Relaxed structures from a DFT study of interstitial H near the interface of amorphous Al2O3 on amorphous In3GaZn2O8

They can include metastable forms and reference structures, such as a clean host or a free molecule. Learned potentials proposed many of the starting structures, and made any amorphous part.

A periodic cell (Al104Ga20HIn60O316Zn40, charge -1), relaxed in HSE06:
541
Lattice="11 11 0 -11 11 0 0 0 26.1985" pbc="T T T"
O 7.594 9.487 0.159
O 0.329 10.076 0.195
O 0.319 21.046 0.205
O -3.48 9.449 0.271
In -2.743 3.517 0.407
In -2.861 14.539 0.424
O -5.48 7.192 0.595
H -3.91 16.553 0.595
In 2.742 3.852 0.674
Zn -7.383 11.376 0.747
In 2.59 14.751 0.651
O 5.475 7.617 0.842
Zn -4.087 11.245 0.769
Zn 6.927 11.196 0.79
Zn 3.601 11.36 0.76
O -1.72 5.165 1.013
Ga -5.249 5.317 1.033
In 3.386 7.595 1.138
O 1.261 7.732 1.129
In -1.637 9.084 1.083
O -4.92 14.097 1.071
O 6.019 14.177 1.125
In 3.462 18.477 1.085
O 1.308 18.704 1.139
In -1.617 20.086 1.092
O -1.719 16.099 1.151
Ga 5.803 5.835 1.355
In 0.141 5.982 1.427
O 3.884 16.218 1.407
In 0.104 16.998 1.436
O 3.974 5.358 1.48
Zn 0.133 2.459 1.583
Zn 0.04 13.451 1.594
O -1.747 2.289 1.718
O -7.723 9.691 1.729
O -1.816 13.274 1.71
O 3.221 9.748 1.786
Zn -9.652 9.732 1.937
O 3.314 13.044 1.913
O -7.666 13.075 1.918
Zn 1.293 9.791 1.952
O 1.119 4.025 2.275
O 1.075 14.975 2.29
O -1.52 7.486 2.408
O 5.881 11.124 2.433
O -5.138 11.122 2.453
O -1.569 18.512 2.452
O -2.127 10.491 2.592
O 8.868 10.513 2.585
O -10.102 11.828 2.562
O 0.866 11.821 2.579
O -4.442 5.677 2.731
Zn -2.504 5.732 2.709
In -5.576 13.162 2.729
In 5.378 13.126 2.766
Zn -2.57 16.748 2.784
O -7.076 7.273 3.135
O -4.523 16.877 3.104
O 3.853 7.358 3.184
Zn 4.124 16.172 3.407
Zn -2.087 2.722 3.542
Zn 4.205 5.238 3.517
Ga -0.672 11.109 3.506
Ga 10.357 11.122 3.468
Ga -8.613 12.569 3.472
Ga 2.357 12.561 3.475
Zn -2.099 13.729 3.537
O 0.593 6.517 3.633
In -6.711 9.47 3.553
In 4.259 9.472 3.6
O 0.575 17.517 3.625
O 0.268 20.467 3.63
O 0.255 9.46 3.654
O 7.19 12.975 3.943
O -1.525 4.508 4.024
O -3.809 12.975 3.971
Ga -0.783 7.747 4.113
In -3.74 10.711 4.149
O -1.569 15.511 4.083
Ga -0.779 18.764 4.14
O -4.852 8.93 4.2
In 7.283 10.735 4.179
O -6.218 14.511 4.169
O 4.761 14.514 4.161
In 0.689 4.456 4.319
O -7.509 11.333 4.308
O 3.545 11.383 4.301
In 0.65 15.448 4.318
Zn 2.334 18.113 4.29
Zn 2.313 7.134 4.354
O 6.1 9.03 4.361
O -0.944 1.478 4.621
In -4.559 6.906 4.566
O -0.944 12.491 4.631
In 6.488 7.042 4.837
O 2.682 16.275 4.829
O 1.795 2.605 4.886
O 2.717 5.3 4.884
O 1.78 13.594 4.891
O -2.447 7.147 4.999
O -2.409 18.19 5.097
O -8.028 8.702 5.223
O 2.936 8.736 5.294
Zn 1.172 9.514 5.409
Zn 1.23 20.523 5.367
O -2.185 10.181 5.602
O 8.819 10.184 5.64
In -4.677 13.923 5.615
In 6.328 13.903 5.608
O -4.124 5.009 5.672
O -4.117 16.031 5.819
O -0.163 8.113 5.905
O -0.108 19.13 5.91
Zn -6.665 11.53 6.039
O -4.658 11.493 5.992
O 6.381 11.563 6.024
In -2.018 4.994 6.052
Zn 4.355 11.544 6.052
In -2.012 15.977 6.119
In 3.108 14.902 6.231
In 3.114 3.9 6.266
O 0.137 4.876 6.294
O -5.813 6.947 6.262
O 0.148 15.862 6.307
O 5.154 6.963 6.423
Zn 1.17 1.603 6.512
In -1.847 12.054 6.486
In 9.16 12.063 6.492
Zn 1.16 12.605 6.519
O -6.47 13.418 6.619
O 4.53 13.434 6.61
O -2.867 2.972 6.752
In -2.129 8.41 6.821
O -2.883 13.938 6.771
O -9.81 10.672 6.873
O 1.153 10.674 6.901
In -2.052 19.44 6.905
Zn 0.378 6.595 7.079
In -7.088 8.265 7.112
Zn 0.406 17.587 7.067
In 3.862 8.313 7.175
Zn -5.132 5.48 7.304
Zn -5.153 16.451 7.411
O -0.39 2.05 7.488
O -0.4 13.043 7.498
O -1.647 6.426 7.641
O -6.679 10.296 7.607
O 4.334 10.34 7.627
O -1.605 17.419 7.691
O 2.131 2.813 7.768
O 2.134 13.823 7.756
O 1.772 7.782 7.902
O 1.819 18.766 7.867
O -3.816 8.744 7.975
O 7.204 8.762 8.008
In -4.555 10.758 7.992
In 6.461 10.776 8.013
O 4.169 15.734 8.079
O 4.161 4.695 8.151
Ga 0.959 20.469 8.208
Ga 0.925 9.489 8.254
O -2.634 11.55 8.399
O 8.379 11.577 8.421
In -6.986 13.518 8.715
In 4.017 13.553 8.699
O -0.82 9.164 8.831
In 7.784 13.79 8.846
O -0.792 20.133 8.776
O -4.172 4.833 8.913
O -5.043 12.698 8.938
O 5.964 12.733 8.935
In -3.218 13.759 8.865
O -4.17 15.788 8.999
In 0.372 2.997 9.116
In 0.375 14.003 9.111
Zn -2.36 5.601 9.248
O -6.607 8.022 9.216
O 4.353 8.087 9.278
Zn -2.358 16.583 9.277
O -1.561 3.844 9.718
O -1.555 14.826 9.719
Zn 2.279 7.531 9.846
O -9.163 9.635 9.834
Zn 2.265 18.514 9.816
In -4.442 8.147 9.869
In 6.55 8.172 9.899
O 1.836 9.674 9.855
In -7.028 10.089 9.853
In 3.972 10.144 9.884
O -7.72 12.043 9.986
O 3.284 12.1 10.01
In 4.806 16.232 10.036
In 4.819 5.174 10.115
O -4.921 10.171 10.184
O 6.088 10.206 10.197
In -1.722 11.07 10.179
In 9.254 11.11 10.222
O -0.114 1.301 10.342
O -0.125 12.311 10.348
Ga -0.858 19.057 10.331
O 1.794 3.757 10.407
O -2.502 7.198 10.415
Ga -0.855 8.06 10.366
O 1.808 14.768 10.386
O -2.508 18.206 10.414
O 0.514 17.918 10.633
O 0.526 6.929 10.658
Zn -9.469 11.422 10.665
Zn 1.526 11.451 10.685
O -6.398 14.226 10.745
O 4.613 14.287 10.71
Zn -5.038 12.614 10.937
O -3.027 12.657 10.89
Zn 5.956 12.686 10.937
O 7.964 12.7 10.904
O 3.194 17.326 11.049
O 3.2 6.313 11.07
O -5.006 6.52 11.135
O 5.992 6.525 11.149
O -1.17 9.518 11.541
O -1.169 20.52 11.512
Ga -8.04 13.791 11.578
Ga 2.979 13.804 11.556
In 1.406 16.328 11.838
In -1.795 2.995 11.884
In 1.406 5.33 11.858
In -1.778 13.955 11.867
O -7.286 9.529 12.018
O 3.711 9.556 12.031
Zn -3.148 17.398 12.148
Zn -3.162 6.422 12.159
In -6.534 7.481 12.294
In 4.466 7.506 12.289
O -8.91 12.324 12.315
O 2.099 12.35 12.32
O -0.17 4.012 12.444
O -0.155 14.989 12.418
O -3.063 4.559 12.624
O -3.063 15.53 12.588
O -4.791 8.538 12.736
O 6.211 8.574 12.705
O -5.657 12.207 12.703
O 5.334 12.247 12.696
Zn -5.494 10.323 12.813
Zn 5.506 10.36 12.799
O 2.895 15.131 12.837
O 2.883 4.119 12.851
O -0.985 1.417 13.304
Ga -1.096 8.973 13.32
O -0.974 12.415 13.317
Ga -1.097 19.97 13.296
O -2.321 7.588 13.519
O -2.329 18.592 13.496
Ga 0.833 1.444 13.608
Ga 0.844 12.457 13.613
In -8.55 9.448 13.661
In 2.447 9.45 13.668
O 0.606 19.392 13.732
O 0.607 8.392 13.756
O 0.875 5.681 14.015
O 3.395 7.531 14.005
O 0.866 16.683 13.984
O 3.391 18.523 14.008
Al -0.049 15.222 14.14
Al -0.048 4.226 14.17
Ga -5.099 13.03 14.218
Ga 5.894 13.05 14.22
O -5.325 14.873 14.237
Al -3.488 4.219 14.3
O 5.671 14.893 14.263
Al -3.481 15.206 14.271
Zn 3.844 4.458 14.381
Zn 3.833 15.476 14.378
O -3.296 13.409 14.464
O 7.701 13.421 14.465
In -3.89 8.509 14.608
In 7.105 8.521 14.584
O -9.664 10.956 14.571
O 1.346 10.966 14.572
O 0.932 2.885 14.742
O -4.654 10.455 14.696
O 6.345 10.47 14.68
O 0.936 13.9 14.744
O -1.591 9.94 14.836
O 9.412 9.941 14.814
Al 0.728 18.091 14.936
O -1.562 4.496 15.048
Al 0.731 7.094 14.961
O -1.572 15.502 14.987
In -1.859 12.086 15.217
In 9.136 12.086 15.208
O -3.735 16.694 15.338
O -3.729 5.696 15.373
O -7.96 9.372 15.727
O 3.047 9.374 15.73
O -0.818 18.256 15.842
O 4.039 5.763 15.903
O -0.809 7.26 15.873
Al -7.384 7.622 15.856
Al 3.624 7.624 15.851
O -5.397 7.67 15.95
O 5.606 7.676 15.932
O -5.751 12.569 15.941
O 5.241 12.576 15.938
O 4.032 16.764 15.913
Al -2.041 16.957 15.923
Al -2.04 5.971 15.964
O 1.91 6.872 16.219
O 1.896 17.869 16.204
O 3.007 3.522 16.283
Al -1.251 8.968 16.316
Al -9.195 10.521 16.276
Al 1.815 10.53 16.273
Al -4.852 11.062 16.314
Al 6.143 11.069 16.3
O 2.999 14.529 16.29
Al -1.251 19.963 16.292
Al -5.25 5.848 16.399
Al 5.76 5.849 16.381
Al 1.214 2.641 16.504
Al 1.213 13.65 16.507
O -2.939 8.47 16.624
O 8.058 8.488 16.601
O -0.625 2.068 16.679
Al 2.368 5.185 16.696
O -0.621 13.075 16.681
Al 2.356 16.191 16.703
O -3.167 11.403 16.794
O 7.825 11.413 16.784
O 0.274 9.732 16.932
O -8.96 12.142 16.884
O 2.044 12.15 16.883
O 0.264 20.719 16.938
O 0.64 4.315 17.032
Al -6.464 13.867 16.962
Al 4.529 13.873 16.961
O 0.631 15.32 17.042
O -5.267 15.18 17.214
O 5.724 15.181 17.229
Al -1.229 3.587 17.39
O -5.524 9.84 17.394
O 5.481 9.844 17.382
Al -1.223 14.583 17.412
O -2.114 5.17 17.543
Al -4.484 8.269 17.489
Al 6.522 8.274 17.472
O -2.116 16.158 17.498
O -2.958 13.891 17.829
O 8.033 13.899 17.822
O -7.183 7.749 17.855
O 3.833 7.747 17.859
O -4.38 17.413 17.937
O -4.393 6.404 17.963
Al -3.744 4.469 18.113
Al -3.733 15.465 18.092
O -8.441 10.261 18.212
O 2.575 10.268 18.206
Al -6.945 9.403 18.33
Al 4.064 9.403 18.322
Al -3.09 12.238 18.347
Al 7.905 12.244 18.337
O 2.53 5.302 18.447
O -6.813 13.04 18.455
O 4.191 13.046 18.457
O 2.518 16.312 18.452
Al 0.816 9.635 18.667
Al -8.474 12.141 18.714
Al 2.527 12.147 18.711
Al 0.806 20.627 18.681
O 1.41 2.579 18.807
O 1.411 13.586 18.805
Al 2.672 6.965 18.937
Al 2.677 17.97 18.952
Al 1.088 4.378 19.087
O 1.299 8.013 19.138
O -4.547 11.626 19.141
O 6.451 11.627 19.142
Al 1.084 15.383 19.097
O -0.81 3.506 19.181
O -4.212 8.546 19.236
O 6.797 8.554 19.221
O -0.813 14.505 19.2
O 1.295 19.005 19.164
O -0.866 9.11 19.262
O -0.874 20.103 19.28
O 0.024 5.768 19.442
O -1.675 11.9 19.361
O 9.307 11.904 19.363
Al -0.131 1.862 19.542
O 0.012 16.763 19.467
O -10.253 11.211 19.571
O 0.784 11.217 19.562
Al -0.12 12.864 19.553
Al -3.813 6.821 19.692
Al -3.817 17.822 19.671
O -3.518 15.764 19.843
O -3.517 4.764 19.867
Al -1.586 5.06 19.942
Al -0.355 7.455 19.9
Al -0.37 18.45 19.919
O -2.097 6.83 20.019
Al -5.944 12.562 19.965
Al 5.067 12.575 19.962
Al -1.591 16.05 19.989
O -2.108 17.82 20.033
O -6.516 9.369 20.116
O 4.495 9.385 20.115
Al -4.659 10.005 20.27
Al 6.352 10.008 20.262
Al -1.537 10.37 20.255
Al 9.459 10.375 20.259
O -7.683 11.897 20.389
O 3.327 11.916 20.394
O 3.36 6.804 20.546
O 3.405 17.786 20.54
O 5.855 6.408 20.794
O 1.819 4.326 20.905
O -5.101 6.403 20.861
O 1.827 15.323 20.899
O -3.055 10.225 21.034
O 7.941 10.224 21.045
O -5.115 13.854 20.963
O 5.901 13.857 20.973
O 0.407 1.917 21.277
Al -6.21 7.784 21.276
Al 4.777 7.789 21.251
O -5.471 11.369 21.341
O 0.439 12.911 21.279
Al -4.881 15.665 21.284
Al 6.113 15.658 21.328
O 5.547 11.393 21.355
O -8.973 9.826 21.531
O 2.092 9.817 21.55
Al -7.253 10.492 21.46
Al 3.787 10.528 21.451
Al -10.092 11.2 21.492
Al 0.956 11.191 21.469
O -1.19 4.662 21.62
O 0.136 7.445 21.61
O 0.101 18.444 21.634
Al 2.912 5.516 21.66
O -0.596 10.414 21.72
O -1.184 15.637 21.66
Al 2.915 16.517 21.651
O 10.361 10.414 21.752
O -4.862 8.796 21.914
O 6.127 8.803 21.908
Al 1.331 3.115 22.091
Al 1.361 14.112 22.092
O 4.337 15.595 22.218
O 4.346 4.626 22.256
Al -4.51 12.649 22.3
Al 6.505 12.689 22.307
Al 1.686 8.151 22.393
Al 1.655 19.171 22.386
Al 0.07 5.776 22.515
Al 0.074 16.763 22.539
O 3.618 8.175 22.61
O -7.415 8.278 22.563
Al -3.493 9.587 22.621
Al 7.498 9.583 22.628
O -2.887 13.331 22.717
O 8.155 13.325 22.697
O -3.822 15.994 22.708
O -3.851 4.877 22.837
O 1.836 6.302 22.817
O 1.849 17.33 22.794
Al -2.193 4.152 22.993
O -8.288 13.437 23.006
O 2.758 13.427 23.002
Al -2.25 15.137 23.01
O 0.584 4.062 23.33
O -7.085 10.896 23.259
O 3.968 10.918 23.258
O 0.666 15.079 23.341
O -2.069 8.909 23.432
Al -0.598 9.992 23.409
O -10.007 11.434 23.418
O 1.028 11.429 23.397
Al -0.639 20.959 23.433
O -4.035 11.063 23.485
O 6.984 11.097 23.512
Al -6.875 14.377 23.509
Al 4.131 14.41 23.518
O -2.112 19.868 23.471
O -5.548 13.216 23.629
O -1.252 5.91 23.737
O 5.569 13.389 23.685
O 0.703 8.816 23.843
O -1.228 16.88 23.783
Al -8.375 11.873 23.869
Al 2.649 11.864 23.856
O 0.684 19.811 23.861
O -6.047 6.456 24.086
Al -4.5 5.784 24.236
Al -6.906 7.932 24.199
Al 4.108 7.865 24.254
Al 5.391 10.803 24.311
Al -5.631 10.853 24.296
Al -2.383 12.593 24.281
Al 8.571 12.56 24.261
Al -4.496 16.629 24.268
O 4.979 6.396 24.399
Al -1.817 7.404 24.395
Al -1.839 18.352 24.442
O -1.149 11.33 24.521
O 9.797 11.306 24.542
O -1.667 3.379 24.608
O -1.608 14.332 24.58
O 5.379 9.092 24.724
O -3.508 7.147 24.817
O -5.667 9.129 24.781
O -3.515 18.031 24.906
Al 0.093 3.803 24.977
Al 0.087 14.821 24.963
O -4.259 15.109 25.068
Al 0.507 0.568 25.331
Al 0.533 11.591 25.329
O -6.985 14.381 25.283
O 4.007 14.378 25.302
O 2.764 19.048 25.336
O 2.761 8.098 25.353
O -8.68 11.589 25.54
O 2.351 11.584 25.523
Al -5.241 13.595 25.515
O -4.407 4.655 25.596
Al 0.951 8.432 25.612
O -3.475 12.656 25.65
O 7.459 12.791 25.636
Al 5.682 13.561 25.584
Al 0.962 19.395 25.622
O 0.393 2.272 25.831
O -0.805 7.81 25.765
Al -4.518 8.241 25.796
Al 6.504 8.243 25.79
O 5.184 11.739 25.812
O -5.824 11.754 25.811
O -0.797 18.761 25.8
O 0.489 13.306 25.851
O 1.064 4.889 25.983
O 1.015 15.92 25.987
